Relaxed surfaces of Cd2Sn3S4 (R-3m)

Miller indices refer to the conventional cell with roughly a = 8.8 Å, c = 10.1 Å. A slab's termination, or an adsorbate's site, needn't be the most stable one. Unless it was free, the lattice is the bulk crystal's, which may come from another functional.

A (0001) slab (6 Cd, 12 S and 9 Sn atoms), relaxed in r2SCAN with the first 12 atoms held:
27
Lattice="8.6029 0 0 4.3014 7.4503 0 0 0 25.196" pbc="T T F"
Sn 2.151 1.242 10.795
Sn 6.452 1.242 10.795
Sn 4.301 4.967 10.795
Cd 8.603 4.967 12.107
S 0 0 12.598
S 4.301 0 12.598
S 2.151 3.725 12.598
S 6.452 3.725 12.598
Cd 4.301 2.483 13.089
Sn 8.603 2.483 14.401
Sn 6.452 6.209 14.401
Sn 10.754 6.209 14.401
Cd 4.425 7.379 7.397
Sn 7.86 2.623 7.485
Sn 10.261 6.782 7.485
Cd 7.839 5.408 7.836
S 5.546 1.765 8.08
S 5.967 6.489 9.189
S 8.634 2.618 9.917
S 10.652 6.114 9.917
S 8.618 4.958 15.721
Cd 4.417 2.417 15.809
S 6.673 1.114 15.973
S 1.904 1.677 16.573
S 3.802 4.963 16.573
Cd 4.381 7.404 16.977
Sn 10.159 4.068 17.621

A (0001) slab (6 Cd, 12 S and 9 Sn atoms), relaxed in r2SCAN with the first 9 atoms held:
27
Lattice="8.6029 0 0 4.3014 7.4503 0 0 0 23.8845" pbc="T T F"
Sn 2.151 1.242 10.795
Sn 6.452 1.242 10.795
Sn 4.301 4.967 10.795
Cd 8.603 4.967 12.107
S 0 0 12.598
S 4.301 0 12.598
S 2.151 3.725 12.598
S 6.452 3.725 12.598
Cd 4.301 2.483 13.089
Sn 4.301 0.077 6.693
Sn 2.217 3.687 6.693
Sn 6.386 3.687 6.693
S 8.603 2.717 7.747
S 6.654 6.092 7.747
S 10.552 6.092 7.747
S 4.301 2.483 8.221
Cd 0 0 8.857
Cd 8.603 4.967 9.407
Sn 8.603 2.484 14.691
Sn 6.453 6.208 14.691
Sn 10.753 6.208 14.691
S 8.603 4.967 15.767
Cd 4.301 2.483 15.927
S 2.011 1.161 16.179
S 6.592 1.161 16.179
S 4.301 5.128 16.179
Cd 0 0 17.215

A (10-14) slab (10 Cd, 20 S and 15 Sn atoms), relaxed in r2SCAN with the first 24 atoms held:
45
Lattice="8.6029 0 0 0 10.5678 0 0 0 29.6307" pbc="T T F"
Cd 0 2.991 12.236
Cd 4.301 0.322 12.312
S 2.151 1.657 12.274
S 6.452 1.657 12.274
Sn 2.151 6.941 12.274
Sn 6.452 6.941 12.274
S 0 5.158 13.544
S 4.301 5.158 13.544
Sn 0 10.442 13.544
Sn 2.151 3.376 14.815
Sn 6.452 3.376 14.815
S 2.151 8.66 14.815
S 6.452 8.66 14.815
Cd 4.301 9.995 14.777
Cd 0 7.325 14.853
S 0 1.594 16.086
S 4.301 1.594 16.086
Sn 4.301 6.878 16.086
Cd 0 6.43 17.319
Cd 4.301 3.761 17.395
S 2.151 5.095 17.357
S 6.452 5.095 17.357
Sn 2.151 10.379 17.357
Sn 6.452 10.379 17.357
Sn 6.454 4.828 9.276
S 6.48 7.328 9.525
Cd 4.088 7.905 9.634
S 3.704 10.292 9.788
Cd 0.554 4.837 9.894
S 2.898 5.699 9.921
Sn 1.26 0.238 10.11
Sn 4.533 3.805 11.294
S 0.38 8.72 11.411
S 4.277 8.623 18.062
S 8.599 9.126 18.36
Cd 0.07 1.055 19.434
Sn 1.266 3.651 19.376
Sn 6.224 6.385 19.744
Cd 4.242 2.521 19.947
S 6.171 0.785 20.018
S 0.147 5.822 20.111
S 2.628 0.525 20.285
Sn 4.514 9.408 20.569
S 4.871 4.719 21.161
Sn 2.379 4.941 21.755
